Relaxed structures from a DFT study of these cases:
- Ge on Si's site with added H near the interface of amorphous SiO2 on amorphous InGaZnO4 (model 2)
- Ge on Si's site near the interface of amorphous SiO2 on amorphous InGaZnO4 (model 2)

They can include metastable forms and reference structures, such as a clean host or a free molecule. Learned potentials proposed many of the starting structures, and made any amorphous part.

A periodic cell (Ga20GeHIn20O150Si34Zn20, charge +1), relaxed in r2SCAN:
246
Lattice="11 0 0 0 11 0 0 0 26.7144" pbc="T T T"
In 8.435 5.831 0.134
In -0.001 9.033 0.069
Zn 9.039 1.158 0.24
O 7.003 1.474 0.159
O 3.521 9.047 0.158
O 7.261 3.976 0.546
Zn 10.735 3.519 0.613
O 6.718 6.935 0.759
O 6.777 9.504 0.923
Zn 5.904 0.21 0.991
O 9.745 10.536 1.002
Ga 2.55 10.514 1.107
Zn 2.664 7.551 1.236
O 9.718 7.781 1.273
Zn 2.367 2.539 1.718
O 3.955 6.23 1.693
O 4.233 0.051 1.793
O 9.558 2.409 1.807
O 1.44 9.169 1.815
O 1.034 4.066 2.016
O 9.093 5.319 2.121
O 1.627 0.842 2.16
In 8.478 9.216 2.258
Zn 10.569 0.709 2.45
Zn 10.702 6.564 2.372
In 7.893 3.431 2.58
In 5.718 6.65 2.593
O 3.533 3.311 2.975
O 1.484 6.826 2.95
In 2.829 5.227 3.18
O 6.606 1.981 3.347
O 7.467 7.63 3.465
Ga 4.564 10.249 3.451
O 8.938 10.79 3.546
O 6.749 5.055 3.646
Ga 1.636 8.582 3.636
O 3.539 8.74 3.709
In 0.044 3.583 3.771
O 6.36 10.171 3.77
Ga 8.486 5.974 3.85
Zn 4.823 2.376 4.011
Zn 1.919 0.814 4.25
O 0.161 1.62 4.26
Ga 7.363 0.649 4.415
O 9.142 4.058 4.41
O 4.433 6.237 4.424
O 10.056 6.744 4.438
O 3.857 0.612 4.479
O 0.92 9.997 4.622
Zn 10.088 0.08 5.147
O 1.532 4.616 5.076
Zn 6.877 8.669 5.117
Ga 5.728 5.125 5.328
Ga 3.719 7.695 5.457
O 8.62 1.316 5.646
O 4.573 3.617 5.604
O 1.795 7.762 5.552
O 5.022 8.993 5.98
Ga 2.762 3.586 6.115
In 0.259 6.31 6.094
O 6.654 6.718 6.131
O 8.279 9.563 6.132
O 6.16 0.953 6.227
O 2.368 1.767 6.289
In 9.017 3.213 6.397
O 7.041 4.211 6.412
In 4.287 0.063 6.493
Ga 1.086 9.453 6.461
O 10.967 10.932 6.936
O 3.974 6.652 7.044
O 9.558 5.278 7.114
Zn 6.124 2.675 7.238
Zn 7.832 0.359 7.277
Ga 7.742 5.777 7.317
O 2.68 9.876 7.263
Ga 0.884 1.444 7.402
O 10.866 2.967 7.401
Zn 5.571 7.726 7.488
O 10.87 8.292 7.455
Ga 9.06 8.831 7.582
O 2.795 4.073 7.883
O 8.022 2.237 8.134
O 1.062 6.07 8.176
Ga 2.96 5.902 8.348
O 8.247 7.375 8.361
O 4.426 0.594 8.577
Zn 10.953 4.492 8.577
Zn 3.326 2.461 8.847
O 8.359 10.098 8.813
O 5.404 3.052 8.992
O 1.652 1.392 9.083
O 7.168 5.254 9.07
O 5.423 8.694 9.067
In 3.554 9.679 9.146
Ga 0.645 7.768 9.223
O 2.558 7.731 9.558
Ga 8.592 2.672 9.802
O 4.111 5.693 9.834
Ga 8.701 6.162 9.811
Ga 5.637 4.635 9.9
Zn 9.813 10.573 10.035
O 9.486 4.363 10.111
O 0.429 9.506 10.055
O 9.952 1.496 10.187
O 10.368 6.96 10.295
In 7.046 8.969 10.285
In 5.302 1.327 10.381
Ga 0.691 1.978 10.507
O 3.692 2.585 10.834
O 1.08 3.781 10.845
O 3.474 10.546 11.034
O 7.356 2.137 11.123
Ga 3.652 7.062 11.12
O 7.884 7.139 11.176
O 6.095 10.623 11.319
Ga 2.79 3.895 11.641
O 8.732 9.756 11.589
O 5.904 4.736 11.743
Zn 10.661 4.782 11.742
In 1.553 10.074 11.7
O 5.264 7.839 11.858
O 0.893 1.058 12.078
O 2.954 5.668 12.25
In 9.657 7.925 12.252
O 2.673 8.237 12.292
In 7.626 0.395 12.479
Zn 6.911 3.382 12.648
In 6.652 6.429 12.739
In 4.376 9.623 12.72
O 10.732 6.24 12.926
Zn 1.44 7.007 13.188
O 0.293 9.016 13.291
O 2.689 3.371 13.417
O 8.101 4.707 13.534
O 6.206 1.87 13.572
O 10.393 3.39 13.615
In 1.056 2.059 13.848
O 8.153 7.534 13.837
O 2.426 10.489 13.773
O 8.817 0.828 14.046
O 5.578 10.468 14.148
In 3.473 5.065 14.264
O 5.294 6.197 14.42
Si 9.311 4.189 14.471
Si 1.134 9.826 14.452
Si 5.556 0.964 14.748
O 0.152 0.052 14.929
O 2.165 6.477 15.095
O 4.105 1.507 15.224
Si 9.535 10.965 15.17
Si 8.152 8.093 15.349
O 8.965 9.476 15.303
O 8.277 3.204 15.609
O 4.024 8.211 15.621
O 1.627 2.498 15.722
O 9.917 5.07 15.705
Si 5.3 7.219 15.714
O 1.434 8.905 15.737
O 6.593 8.149 15.804
O 6.461 1.019 16.131
Si 3.148 2.412 16.145
Si 2.514 7.753 16.055
O 3.903 3.967 16.168
H 8.065 3.919 16.257
O 8.849 7.234 16.519
O 9.316 0.692 16.611
Ge 7.936 1.698 16.656
O 5.125 6.199 16.966
Si 9.432 5.85 17.06
Si 4.657 4.73 17.446
O 2.533 7.514 17.636
O 3.157 1.949 17.677
O 8.247 4.919 17.712
O 5.934 3.868 17.888
O 7.952 2.363 18.245
O 10.512 6.145 18.203
O 0.752 0.774 18.423
Si 7.391 3.839 18.601
O 3.646 4.822 18.669
Si 2.016 1.768 18.804
Si 2.56 7.926 19.205
O 1.393 3.188 19.266
O 9.871 9.767 19.276
O 2.982 9.459 19.467
Si 10.861 0.045 19.585
Si 10.842 6.545 19.759
O 1.109 7.534 19.777
O 2.897 1.084 19.98
O 3.628 7.044 20.013
O 7.425 4.052 20.176
Si 3.783 5.457 20.168
O 9.931 1.137 20.36
O 0.117 5.14 20.529
O 9.672 7.422 20.466
Si 2.564 10.609 20.547
Si 9.286 8.993 20.631
Si 1.253 3.98 20.675
O 0.966 10.508 20.651
O 5.242 5.264 20.753
O 2.644 4.737 21.043
O 7.694 9.058 20.979
Si 6.489 4.53 21.434
Si 9.39 0.6 21.804
O 0.984 2.849 21.792
O 7.767 0.555 21.876
O 9.822 9.989 21.851
O 3.2 10.495 21.996
Si 7.235 10.034 22.23
O 5.905 3.273 22.254
O 7.295 5.566 22.327
O 5.647 9.885 22.323
O 10.03 1.525 22.956
Si 4.41 10.63 23.037
Si 0.455 2.268 23.198
O 4.902 1.127 23.379
O 9.598 5.021 23.421
O 8.827 7.454 23.397
Si 5.332 2.654 23.622
Si 8.259 5.939 23.573
O 7.843 9.782 23.719
O 1.386 1.228 24.038
O 3.974 3.385 24.182
O 0.456 3.497 24.227
O 0.935 6.021 24.278
Si 8.872 8.723 24.406
O 3.9 9.948 24.398
Si 10.769 4.913 24.508
O 6.486 2.854 24.756
O 3.207 7.376 24.795
O 10.313 9.228 24.852
O 7.569 5.696 24.98
Si 2.055 6.392 25.387
Si 3.998 8.675 25.38
O 5.578 8.328 25.458
Si 1.221 1.276 25.666
Si 3.479 3.545 25.715
O 8.157 8.252 25.81
O 2.762 4.979 25.904
O 10.241 4.923 26.062
O 10.801 1.839 26.207
O 2.398 2.378 26.252
O 1.549 10.816 26.268
Si 6.391 2.938 26.379
O 1.301 7.159 26.595
Si 6.73 8.277 26.559
O 4.78 3.203 26.668

A periodic cell (Ga20GeHIn20O150Si34Zn20, charge +1), relaxed in r2SCAN:
246
Lattice="11 0 0 0 11 0 0 0 26.7144" pbc="T T T"
In 8.418 5.839 0.133
In 10.98 9.046 0.064
Zn 9.015 1.174 0.246
O 6.981 1.49 0.172
O 3.507 9.066 0.157
Zn 10.72 3.529 0.619
O 7.235 3.994 0.559
O 6.705 6.948 0.756
O 6.771 9.518 0.918
Zn 5.882 0.214 0.988
O 9.729 10.552 0.998
Ga 2.528 10.53 1.108
Zn 2.651 7.574 1.244
O 9.703 7.798 1.274
Zn 2.345 2.554 1.733
O 3.943 6.25 1.695
O 4.211 0.07 1.793
O 9.539 2.425 1.81
O 1.423 9.186 1.819
O 1.016 4.085 2.021
O 9.078 5.338 2.125
O 1.605 0.855 2.166
In 8.468 9.237 2.259
Zn 10.691 6.581 2.368
Zn 10.552 0.728 2.452
In 7.881 3.454 2.589
In 5.707 6.667 2.593
O 3.509 3.328 2.991
O 1.47 6.845 2.955
In 2.818 5.25 3.185
O 6.592 2.011 3.36
O 7.454 7.653 3.462
Ga 4.548 10.275 3.454
O 8.927 10.818 3.543
Ga 1.619 8.603 3.64
O 6.739 5.078 3.655
O 3.523 8.767 3.711
In 0.035 3.609 3.782
O 6.346 10.2 3.765
Ga 8.475 5.999 3.854
Zn 4.811 2.404 4.022
Zn 1.905 0.838 4.256
O 0.15 1.646 4.269
Ga 7.354 0.673 4.414
O 9.133 4.084 4.42
O 4.423 6.262 4.423
O 10.044 6.768 4.44
O 3.843 0.638 4.485
O 0.9 10.022 4.623
O 1.519 4.643 5.086
Zn 6.862 8.692 5.109
Zn 10.076 0.104 5.151
Ga 5.716 5.15 5.336
Ga 3.708 7.721 5.455
O 8.611 1.344 5.648
O 4.56 3.645 5.61
O 1.785 7.787 5.551
O 5.014 9.019 5.976
Ga 2.753 3.615 6.123
In 0.248 6.335 6.097
O 6.644 6.738 6.136
O 8.278 9.579 6.107
O 6.152 0.977 6.241
O 2.356 1.797 6.296
In 9.01 3.245 6.405
O 7.026 4.231 6.426
In 4.279 0.088 6.497
Ga 1.072 9.483 6.459
O 10.96 10.967 6.947
O 3.973 6.678 7.038
O 9.544 5.314 7.134
Zn 7.829 0.386 7.271
Zn 6.121 2.693 7.265
Ga 7.722 5.795 7.332
O 2.671 9.897 7.255
Ga 0.875 1.481 7.41
O 10.854 3.003 7.425
O 10.856 8.316 7.44
Zn 5.561 7.759 7.489
Ga 9.041 8.836 7.559
O 2.793 4.101 7.893
O 8.027 2.268 8.138
O 1.063 6.1 8.175
Ga 2.965 5.932 8.349
O 8.2 7.41 8.369
O 4.399 0.622 8.581
Zn 10.952 4.532 8.605
O 8.371 10.131 8.78
Zn 3.32 2.494 8.862
O 5.405 3.053 9.026
O 1.633 1.438 9.098
O 7.184 5.251 9.09
O 5.419 8.745 9.062
In 3.531 9.704 9.143
Ga 0.661 7.807 9.206
O 2.575 7.742 9.542
Ga 8.598 2.725 9.795
O 4.135 5.72 9.821
Ga 8.712 6.192 9.816
Ga 5.644 4.643 9.924
Zn 9.881 10.586 9.935
O 0.529 9.579 9.993
O 9.5 4.4 10.14
O 9.926 1.514 10.228
O 10.341 7.07 10.253
In 7.067 8.982 10.259
In 5.253 1.315 10.414
Ga 0.672 2.016 10.523
O 3.673 2.613 10.856
O 1.054 3.808 10.896
O 3.515 10.599 11.034
O 7.368 2.199 11.127
Ga 3.673 7.078 11.104
O 7.885 7.164 11.176
O 6.144 10.645 11.344
O 8.801 9.776 11.501
Ga 2.768 3.92 11.666
In 1.575 10.133 11.702
O 5.887 4.76 11.767
O 5.28 7.851 11.848
Zn 10.59 4.71 11.882
O 0.889 1.101 12.098
O 2.965 5.699 12.243
In 9.671 7.956 12.236
In 7.777 0.456 12.333
O 2.691 8.278 12.259
Zn 6.928 3.428 12.672
In 4.399 9.618 12.699
In 6.681 6.45 12.753
O 10.758 6.297 12.889
Zn 1.454 7.055 13.16
O 0.311 9.066 13.274
O 6.206 1.878 13.543
O 2.681 3.418 13.454
O 8.111 4.781 13.512
O 10.331 3.425 13.596
O 8.149 7.632 13.819
O 2.441 10.528 13.767
In 1.01 2.13 13.862
O 8.733 0.653 14.074
O 5.46 10.475 14.22
In 3.492 5.132 14.255
O 5.303 6.266 14.428
Si 1.146 9.872 14.444
Si 9.204 4.131 14.544
Si 5.482 0.999 14.65
O 0.148 0.088 14.923
O 2.175 6.537 15.074
Si 9.543 10.902 15.207
O 4.127 1.592 15.274
O 8.202 3.107 15.382
Si 8.167 8.077 15.369
O 9.095 9.389 15.456
O 4.03 8.265 15.644
O 1.604 2.539 15.739
Si 5.314 7.283 15.725
O 1.443 8.959 15.736
O 9.913 4.958 15.769
O 6.6 8.232 15.8
O 6.488 1.062 16.125
Si 2.515 7.8 16.053
Si 3.125 2.503 16.156
O 3.882 4.044 16.176
O 8.741 7.093 16.488
O 9.302 0.681 16.619
Ge 8.111 1.9 16.575
H 6.019 0.742 16.911
O 5.143 6.262 16.978
Si 9.426 5.779 17.09
Si 4.679 4.791 17.447
O 2.525 7.544 17.632
O 3.164 1.999 17.676
O 5.951 3.908 17.849
O 8.34 4.942 17.948
O 10.566 6.22 18.144
O 7.912 2.346 18.217
O 0.752 0.82 18.414
Si 7.387 3.839 18.611
O 3.674 4.859 18.678
Si 2.017 1.809 18.805
Si 2.557 7.959 19.199
O 1.398 3.225 19.268
O 9.868 9.809 19.255
O 2.982 9.497 19.449
Si 10.857 0.084 19.572
Si 10.843 6.585 19.715
O 1.113 7.573 19.787
O 2.906 1.113 19.968
O 3.636 7.088 20.006
O 7.326 3.929 20.201
Si 3.784 5.501 20.176
O 9.925 1.173 20.35
O 9.665 7.458 20.423
O 0.101 5.177 20.495
Si 2.561 10.639 20.536
Si 9.28 9.025 20.604
O 0.964 10.548 20.637
Si 1.24 4.029 20.671
O 5.232 5.306 20.787
O 2.628 4.792 21.037
O 7.688 9.095 20.957
Si 6.448 4.502 21.447
Si 9.387 0.628 21.794
O 0.976 2.9 21.795
O 9.819 10.016 21.829
O 7.764 0.581 21.875
O 3.197 10.52 21.983
Si 7.234 10.057 22.221
O 5.821 3.277 22.279
O 7.303 5.517 22.322
O 5.644 9.915 22.317
O 10.031 1.55 22.945
Si 4.396 10.636 23.039
Si 0.454 2.296 23.197
O 4.874 1.125 23.427
O 9.601 5.028 23.426
O 8.795 7.452 23.381
Si 8.249 5.928 23.566
Si 5.285 2.659 23.654
O 7.844 9.79 23.705
O 1.376 1.247 24.039
O 3.926 3.387 24.213
O 0.456 3.51 24.242
O 0.927 6.034 24.291
Si 8.859 8.719 24.392
O 3.869 9.927 24.378
Si 10.763 4.926 24.519
O 6.447 2.873 24.775
O 3.205 7.364 24.817
O 10.304 9.211 24.839
O 7.561 5.693 24.977
Si 2.039 6.399 25.408
Si 3.985 8.677 25.384
O 5.568 8.348 25.458
Si 1.196 1.287 25.668
Si 3.446 3.551 25.747
O 8.144 8.257 25.8
O 2.729 4.984 25.941
O 10.23 4.936 26.071
O 10.774 1.85 26.205
O 2.368 2.382 26.276
O 1.523 10.826 26.268
Si 6.362 2.954 26.399
O 1.284 7.177 26.607
Si 6.721 8.29 26.556
O 4.751 3.212 26.695

A periodic cell (Ga20GeHIn20O150Si34Zn20, charge +1), relaxed in r2SCAN:
246
Lattice="11 0 0 0 11 0 0 0 26.7144" pbc="T T T"
In 8.413 5.819 0.12
In 10.989 9.033 0.065
Zn 9.028 1.16 0.244
O 6.994 1.465 0.173
O 3.51 9.049 0.153
O 7.248 3.97 0.546
Zn 10.726 3.519 0.616
O 6.691 6.924 0.744
O 6.784 9.498 0.916
Zn 5.898 0.196 1.001
O 9.741 10.539 0.997
Ga 2.538 10.515 1.108
Zn 2.653 7.556 1.24
O 9.713 7.789 1.274
Zn 2.355 2.544 1.725
O 3.947 6.235 1.692
O 4.222 0.05 1.792
O 9.547 2.412 1.804
O 1.431 9.171 1.816
O 1.023 4.071 2.015
O 9.079 5.327 2.112
O 1.617 0.845 2.158
In 8.479 9.224 2.26
Zn 10.562 0.717 2.45
Zn 10.696 6.566 2.364
In 7.888 3.439 2.583
In 5.71 6.656 2.592
O 3.523 3.318 2.977
O 1.476 6.831 2.95
In 2.825 5.237 3.184
O 6.599 1.995 3.352
O 7.459 7.64 3.457
Ga 4.556 10.258 3.456
O 8.932 10.807 3.541
O 6.744 5.066 3.648
Ga 1.626 8.588 3.639
O 3.53 8.75 3.709
In 0.043 3.597 3.78
Ga 8.48 5.985 3.846
O 6.354 10.186 3.761
Zn 4.818 2.392 4.016
Zn 1.913 0.826 4.253
O 0.157 1.632 4.258
Ga 7.358 0.662 4.416
O 9.138 4.072 4.409
O 4.428 6.25 4.422
O 10.05 6.753 4.432
O 3.851 0.625 4.481
O 0.911 10.01 4.619
Zn 10.081 0.092 5.148
O 1.528 4.633 5.076
Zn 6.872 8.68 5.11
Ga 5.723 5.14 5.332
Ga 3.715 7.71 5.456
O 1.791 7.776 5.548
O 8.618 1.336 5.644
O 4.567 3.634 5.602
O 5.021 9.009 5.973
Ga 2.759 3.607 6.118
In 0.252 6.329 6.095
O 6.649 6.732 6.13
O 8.285 9.574 6.109
O 6.16 0.968 6.231
O 2.361 1.788 6.286
In 9.013 3.237 6.399
O 7.033 4.227 6.42
In 4.287 0.078 6.495
Ga 1.082 9.475 6.458
O 10.967 10.958 6.936
O 3.975 6.669 7.041
O 9.547 5.306 7.121
Zn 7.838 0.382 7.274
Zn 6.127 2.688 7.254
Ga 7.728 5.793 7.328
O 2.68 9.888 7.258
Ga 0.878 1.474 7.401
O 10.865 3.001 7.401
O 10.864 8.311 7.441
Zn 5.567 7.747 7.487
Ga 9.052 8.838 7.566
O 2.797 4.095 7.885
O 8.03 2.264 8.135
O 1.062 6.091 8.173
Ga 2.963 5.925 8.351
O 8.215 7.403 8.363
O 4.416 0.615 8.575
Zn 10.941 4.526 8.589
Zn 3.328 2.483 8.844
O 8.372 10.125 8.786
O 5.408 3.064 9.007
O 1.646 1.427 9.082
O 7.177 5.262 9.088
O 5.421 8.718 9.066
In 3.546 9.698 9.146
Ga 0.657 7.8 9.211
O 2.57 7.742 9.548
Ga 8.596 2.713 9.801
O 4.119 5.705 9.835
Ga 8.708 6.19 9.817
Ga 5.644 4.644 9.926
O 0.485 9.558 10.02
Zn 9.85 10.596 9.984
O 9.5 4.396 10.125
O 9.948 1.523 10.195
O 10.346 7.044 10.26
In 7.064 8.986 10.262
In 5.283 1.335 10.394
Ga 0.69 2.007 10.509
O 3.677 2.599 10.832
O 1.067 3.796 10.908
O 3.495 10.572 11.036
O 7.361 2.186 11.122
Ga 3.671 7.079 11.115
O 7.888 7.168 11.178
O 6.115 10.638 11.309
O 8.762 9.785 11.533
Ga 2.798 3.923 11.64
In 1.569 10.103 11.704
O 5.884 4.751 11.772
Zn 10.598 4.74 11.85
O 5.272 7.845 11.87
O 0.896 1.081 12.084
In 9.675 7.969 12.232
O 2.974 5.689 12.254
O 2.674 8.257 12.277
In 7.679 0.436 12.406
Zn 6.917 3.41 12.687
In 4.401 9.633 12.718
In 6.693 6.452 12.755
O 10.756 6.312 12.893
Zn 1.476 6.998 13.164
O 0.287 9.101 13.295
O 2.737 3.386 13.424
O 6.239 1.823 13.541
O 8.132 4.817 13.451
O 10.372 3.495 13.586
In 1.025 2.175 13.791
O 8.158 7.68 13.836
O 2.482 10.489 13.773
O 8.955 0.77 13.937
O 5.601 10.425 14.177
In 3.541 5.078 14.251
O 5.346 6.202 14.445
Si 9.212 4.18 14.508
Si 1.195 9.832 14.454
Si 5.624 0.927 14.749
O 0.223 0.031 15.025
O 2.205 6.46 15.076
Si 9.609 10.945 15.095
O 4.194 1.492 15.274
O 8.206 3.139 15.296
Si 8.174 8.135 15.381
O 8.908 9.575 15.463
O 1.633 2.44 15.679
O 4.059 8.19 15.664
O 1.478 8.882 15.721
O 9.873 4.999 15.765
Si 5.334 7.198 15.759
O 6.634 8.109 15.893
O 6.621 0.959 16.085
Si 3.157 2.385 16.113
Si 2.542 7.722 16.053
O 3.897 3.939 16.162
O 9.412 0.878 16.518
Ge 7.928 1.977 16.506
O 8.972 7.269 16.465
O 5.114 6.162 16.99
H 10.19 1.054 17.105
Si 9.427 5.859 17.073
Si 4.685 4.674 17.436
O 3.078 1.917 17.645
O 2.51 7.471 17.634
O 5.986 3.811 17.812
O 8.207 5.15 17.881
O 8.138 2.506 18.131
O 10.568 6.145 18.177
O 0.591 0.801 18.377
Si 7.433 3.914 18.563
O 3.698 4.72 18.683
Si 1.928 1.767 18.759
O 1.316 3.178 19.241
Si 2.555 7.882 19.199
O 9.787 9.776 19.265
O 2.993 9.416 19.462
Si 10.795 0.021 19.609
Si 10.835 6.537 19.739
O 1.108 7.523 19.802
O 2.792 1.054 19.921
O 3.623 6.983 19.983
O 7.364 3.967 20.156
Si 3.78 5.399 20.165
O 9.905 1.129 20.394
O 9.654 7.416 20.434
O 0.085 5.134 20.529
Si 2.539 10.575 20.511
Si 9.24 8.972 20.628
O 0.94 10.444 20.587
Si 1.206 3.965 20.665
O 5.217 5.234 20.806
O 2.613 4.693 21.017
O 7.656 9.032 20.994
Si 6.478 4.473 21.429
Si 9.357 0.579 21.835
O 0.939 2.826 21.777
O 9.802 9.969 21.838
O 7.736 0.529 21.896
O 3.176 10.524 21.961
Si 7.198 10.008 22.245
O 5.898 3.223 22.263
O 7.313 5.506 22.303
O 5.609 9.868 22.33
O 10.007 1.501 22.981
Si 4.368 10.619 23.032
Si 0.435 2.255 23.2
O 4.87 1.103 23.406
O 9.606 5.007 23.414
O 8.805 7.429 23.38
Si 5.317 2.63 23.636
Si 8.254 5.906 23.556
O 7.823 9.752 23.724
O 1.371 1.215 24.034
O 3.964 3.376 24.189
O 0.458 3.488 24.222
O 0.936 6.011 24.283
Si 8.857 8.69 24.4
O 3.833 9.913 24.368
Si 10.769 4.905 24.508
O 6.472 2.827 24.766
O 3.216 7.345 24.812
O 10.297 9.199 24.843
O 7.559 5.662 24.961
Si 2.05 6.377 25.4
O 5.572 8.36 25.448
Si 3.983 8.666 25.378
Si 1.207 1.268 25.665
Si 3.468 3.53 25.723
O 8.147 8.212 25.803
O 2.745 4.96 25.92
O 10.231 4.917 26.058
O 10.789 1.839 26.202
O 2.388 2.361 26.251
O 1.53 10.807 26.268
Si 6.378 2.925 26.389
O 1.293 7.153 26.599
Si 6.72 8.272 26.554
O 4.767 3.189 26.676

A periodic cell (Ga20GeHIn20O150Si34Zn20, charge +1), relaxed in r2SCAN:
246
Lattice="11 0 0 0 11 0 0 0 26.7144" pbc="T T T"
In 10.979 9.029 0.044
In 8.429 5.809 0.126
O 3.496 9.056 0.135
Zn 9.013 1.152 0.241
O 6.981 1.464 0.166
Zn 10.723 3.501 0.615
O 7.23 3.976 0.558
O 6.729 6.933 0.746
O 6.774 9.499 0.921
Zn 5.886 0.195 0.999
O 9.734 10.532 0.994
Ga 2.524 10.518 1.093
Zn 2.652 7.564 1.236
O 9.704 7.777 1.252
Zn 2.343 2.543 1.736
O 3.958 6.253 1.689
O 4.209 0.045 1.788
O 9.532 2.402 1.792
O 1.423 9.17 1.807
O 1.014 4.068 2.014
O 1.607 0.843 2.148
O 9.088 5.32 2.118
In 8.479 9.222 2.259
Zn 10.553 0.718 2.45
Zn 10.699 6.569 2.356
In 7.89 3.438 2.593
In 5.724 6.663 2.589
O 1.479 6.833 2.944
O 3.526 3.328 2.966
In 2.837 5.247 3.184
O 6.596 1.997 3.357
O 7.469 7.645 3.464
Ga 4.55 10.264 3.457
O 8.93 10.804 3.547
Ga 1.621 8.592 3.636
O 6.749 5.072 3.652
O 3.523 8.757 3.711
In 0.05 3.612 3.793
O 6.349 10.19 3.767
Ga 8.488 5.984 3.852
Zn 4.814 2.399 4.017
Zn 1.908 0.827 4.254
O 0.157 1.64 4.25
Ga 7.353 0.665 4.427
O 9.139 4.071 4.418
O 4.433 6.26 4.42
O 10.06 6.751 4.433
O 3.847 0.633 4.48
O 0.907 10.015 4.617
O 1.534 4.64 5.081
Zn 6.872 8.688 5.12
Zn 10.082 0.108 5.15
Ga 5.724 5.147 5.336
Ga 3.712 7.718 5.455
O 4.565 3.643 5.598
O 1.785 7.782 5.55
O 8.616 1.343 5.652
O 5.016 9.018 5.974
Ga 2.76 3.611 6.125
In 0.248 6.333 6.112
O 6.645 6.738 6.134
O 8.269 9.588 6.142
O 6.158 0.975 6.236
O 2.359 1.794 6.291
In 9.018 3.24 6.418
O 7.033 4.23 6.427
In 4.284 0.089 6.499
Ga 1.078 9.481 6.46
O 10.968 10.967 6.934
O 3.971 6.679 7.04
O 9.55 5.305 7.131
Zn 7.835 0.381 7.289
Zn 6.134 2.69 7.269
Ga 7.731 5.8 7.33
O 2.675 9.902 7.26
Ga 0.881 1.477 7.415
O 10.87 3.007 7.422
Zn 5.562 7.758 7.493
O 10.863 8.321 7.453
Ga 9.049 8.848 7.593
O 2.807 4.1 7.891
O 8.026 2.258 8.151
O 1.062 6.096 8.187
Ga 2.961 5.932 8.35
O 8.216 7.401 8.363
O 4.42 0.632 8.583
Zn 10.954 4.521 8.632
O 8.362 10.117 8.829
Zn 3.332 2.489 8.859
O 5.419 3.066 9.027
O 1.656 1.423 9.094
O 7.175 5.271 9.087
O 5.414 8.744 9.064
Ga 0.65 7.813 9.225
In 3.538 9.721 9.151
O 2.564 7.764 9.555
Ga 8.59 2.7 9.824
O 4.13 5.733 9.823
Ga 8.704 6.195 9.823
Ga 5.642 4.66 9.923
O 0.462 9.565 10.047
Zn 9.82 10.598 10.044
O 9.956 1.523 10.184
O 9.477 4.393 10.153
O 10.336 7.056 10.266
In 7.036 8.995 10.299
In 5.283 1.346 10.416
Ga 0.69 2.009 10.515
O 3.678 2.627 10.85
O 1.049 3.815 10.861
O 3.48 10.602 11.039
Ga 3.673 7.1 11.107
O 7.379 2.153 11.163
O 7.886 7.179 11.186
O 6.1 10.648 11.342
Ga 2.761 3.939 11.639
O 8.746 9.81 11.618
In 1.557 10.126 11.716
O 5.904 4.762 11.765
O 5.285 7.867 11.846
Zn 10.582 4.696 11.881
O 0.869 1.102 12.102
O 2.969 5.712 12.233
In 9.667 7.955 12.253
O 2.692 8.283 12.285
In 7.633 0.414 12.521
Zn 6.93 3.419 12.677
In 4.387 9.645 12.708
In 6.681 6.45 12.759
O 10.76 6.285 12.886
Zn 1.456 7.039 13.158
O 0.293 9.059 13.287
O 2.647 3.443 13.423
O 6.216 1.873 13.56
O 10.319 3.396 13.593
O 8.099 4.751 13.561
O 2.404 10.536 13.783
In 1.023 2.128 13.861
O 8.164 7.589 13.851
In 3.495 5.122 14.242
O 5.544 10.486 14.162
O 8.604 0.612 14.327
O 5.291 6.276 14.415
Si 1.124 9.858 14.46
Si 9.227 4.122 14.568
Si 5.515 0.99 14.731
O 0.113 0.057 14.971
O 4.05 1.547 15.132
O 2.179 6.517 15.08
Si 9.546 10.81 15.349
Si 8.158 8.013 15.406
O 8.32 3.148 15.544
O 9.164 9.271 15.529
O 1.617 2.564 15.733
O 9.986 5.015 15.724
Si 5.309 7.285 15.719
O 4.021 8.259 15.661
O 1.431 8.935 15.743
O 6.591 8.238 15.79
Si 3.154 2.459 16.099
O 3.965 3.987 16.127
Si 2.508 7.781 16.057
O 6.362 1.111 16.15
Ge 7.963 1.686 16.336
O 8.622 6.99 16.55
O 9.243 0.588 16.755
O 5.161 6.238 16.958
Si 9.493 5.756 17.081
Si 4.758 4.738 17.388
O 3.202 1.956 17.619
O 2.505 7.525 17.639
O 6.091 3.913 17.763
O 8.548 4.824 18.021
O 10.636 6.277 18.1
O 7.941 2.26 18.184
O 0.791 0.767 18.347
Si 7.46 3.828 18.601
O 3.775 4.758 18.639
Si 2.058 1.768 18.737
H 8.576 1.793 18.777
O 1.412 3.175 19.204
Si 2.584 7.922 19.205
O 9.938 9.722 19.196
Si 10.884 0.033 19.489
O 2.975 9.459 19.488
Si 10.883 6.557 19.693
O 1.161 7.525 19.843
O 2.94 1.091 19.915
O 3.697 7.03 19.939
Si 3.838 5.443 20.117
O 9.826 1.116 20.166
O 7.359 3.844 20.189
O 0.118 5.121 20.429
O 9.689 7.41 20.405
Si 2.571 10.645 20.528
Si 1.273 3.985 20.605
Si 9.301 8.977 20.551
O 0.963 10.618 20.628
O 5.275 5.248 20.757
O 7.707 9.057 20.9
O 2.657 4.754 20.962
Si 6.479 4.447 21.437
Si 9.367 0.606 21.682
O 1.019 2.861 21.739
O 9.828 10.012 21.744
O 7.748 0.552 21.776
O 3.199 10.556 21.98
Si 7.235 10.024 22.158
O 5.851 3.226 22.271
O 7.329 5.473 22.299
O 5.645 9.879 22.267
O 10.033 1.551 22.792
Si 4.416 10.609 23.021
Si 0.458 2.265 23.131
O 8.778 7.448 23.349
O 4.928 1.079 23.44
O 9.618 5.033 23.4
Si 8.261 5.917 23.548
O 7.867 9.794 23.638
Si 5.31 2.623 23.655
O 1.335 1.202 24.002
O 3.941 3.344 24.193
O 0.439 3.474 24.179
O 0.946 5.994 24.28
O 3.878 9.882 24.342
Si 8.856 8.716 24.361
Si 10.773 4.894 24.497
O 6.466 2.864 24.774
O 3.216 7.331 24.811
O 10.306 9.195 24.81
O 7.58 5.686 24.962
Si 2.051 6.365 25.403
Si 3.987 8.649 25.372
O 5.57 8.327 25.46
Si 1.177 1.262 25.636
Si 3.449 3.512 25.727
O 8.138 8.277 25.769
O 2.743 4.949 25.927
O 10.236 4.894 26.046
O 10.76 1.832 26.175
O 2.358 2.351 26.235
O 1.511 10.806 26.249
Si 6.365 2.929 26.399
O 1.29 7.147 26.596
Si 6.73 8.279 26.551
O 4.748 3.169 26.68
